Relaxed surfaces of ThC (Fm-3m)

Miller indices refer to the conventional cell with roughly a = 5.3 Å. A slab's termination, or an adsorbate's site, needn't be the most stable one. Unless it was free, the lattice is the bulk crystal's, which may come from another functional.

A (100) slab (6 C and 6 Th atoms), relaxed in PBEsol:
12
Lattice="3.7435 0 0 0 3.7435 0 0 0 28.8552" pbc="T T F"
Th 0 0 7.851
C 1.872 1.872 7.978
C 0 0 10.309
Th 1.872 1.872 10.431
Th 0 0 13.117
C 1.872 1.872 13.174
C 0 0 15.681
Th 1.872 1.872 15.738
Th 0 0 18.424
C 1.872 1.872 18.546
C 0 0 20.877
Th 1.872 1.872 21.004
